Relaxed point defects in Zr2BN (Cmcm)

Each is one defect in a periodic cell, named by the atoms that it adds and removes. Nearby atoms may have rearranged, and its site needn't be the most stable one. Unless it was free, the lattice is the bulk crystal's, which may come from another functional.

One interstitial Pd atom (B18N18PdZr36), relaxed in r2SCAN with the lattice free:
73
Lattice="0 0.0401 -9.736 5.0628 9.6353 -0.0401 20.2511 19.2707 -0.0802" pbc="T T T"
Zr 16.814 20.789 -9.103
Zr 20.316 20.789 -9.103
N 20.259 22.998 -9.079
N 3.377 3.709 -8.977
Zr 3.377 5.934 -8.98
B 6.752 9.243 -8.995
Zr 8.44 11.082 -9.002
N 11.808 13.362 -9.039
Zr 11.808 15.555 -9.035
Zr 15.197 15.555 -9.035
Pd 18.565 18.652 -8.984
B 15.19 18.878 -9.035
B 18.565 20.742 -7.561
Zr 8.44 8.255 -7.366
B 6.76 10.103 -7.372
B 10.119 10.103 -7.372
Zr 10.112 13.396 -7.391
Zr 13.502 13.379 -7.405
N 13.502 15.657 -7.388
Zr 21.956 23.031 -7.431
N 21.939 25.227 -7.42
N 5.066 5.956 -7.34
Zr 16.726 17.792 -7.285
Zr 5.216 8.157 -7.244
B 18.565 19.273 -6.986
N 11.793 13.299 -5.766
Zr 11.833 15.496 -5.757
Zr 15.172 15.496 -5.757
B 15.165 18.899 -5.766
Zr 16.921 20.663 -5.798
Zr 20.209 20.663 -5.798
N 20.275 22.934 -5.806
N 3.377 3.681 -5.724
Zr 3.377 5.917 -5.71
B 6.777 9.263 -5.725
Zr 8.44 11.067 -5.75
B 18.565 18.529 -5.565
Zr 13.502 13.394 -4.153
Zr 21.935 23.014 -4.19
N 21.937 25.218 -4.183
N 5.068 5.947 -4.103
Zr 5.119 8.196 -4.052
Zr 8.44 8.239 -4.128
B 6.771 10.077 -4.127
B 10.108 10.077 -4.127
Zr 10.132 13.379 -4.15
N 13.502 15.608 -4.15
Zr 16.822 17.832 -4.092
B 18.565 19.613 -4.141
B 15.154 18.888 -2.556
B 18.565 18.887 -2.567
Zr 16.862 20.671 -2.58
Zr 20.268 20.671 -2.58
N 20.264 22.921 -2.572
N 3.377 3.666 -2.49
Zr 3.377 5.859 -2.468
B 6.788 9.252 -2.516
Zr 8.44 11.058 -2.506
N 11.803 13.286 -2.532
Zr 11.82 15.499 -2.53
Zr 15.185 15.499 -2.53
B 18.565 19.839 -1.071
Zr 5.13 8.21 -0.971
Zr 16.812 17.845 -1.011
N 5.071 5.966 -0.863
Zr 8.44 8.224 -0.887
B 6.778 10.048 -0.895
B 10.101 10.048 -0.895
Zr 10.111 13.39 -0.904
Zr 13.502 13.38 -0.948
N 13.502 15.598 -0.901
Zr 21.956 23.025 -0.944
N 21.934 25.237 -0.943
